Relaxed surfaces of MoSSe (Pnma)

Miller indices refer to the conventional cell with roughly a = 12.8 Å, b = 3.2 Å, c = 5.6 Å. A slab's termination, or an adsorbate's site, needn't be the most stable one. Unless it was free, the lattice is the bulk crystal's, which may come from another functional.

A (100) slab (4 Mo, 4 S and 4 Se atoms), relaxed in r2SCAN+D4:
12
Lattice="3.2393 0 0 0 5.6009 0 0 0 24.4757" pbc="T T F"
Se 2.429 5.07 7.279
S 0.81 2.27 7.481
Mo 0.81 0.401 8.982
Mo 2.429 3.204 8.99
S 2.429 5.072 10.494
Se 0.81 2.267 10.69
Se 2.429 3.334 13.786
S 0.81 0.529 13.981
Mo 0.81 2.397 15.486
Mo 2.429 5.2 15.493
S 2.429 3.331 16.994
Se 0.81 0.531 17.197
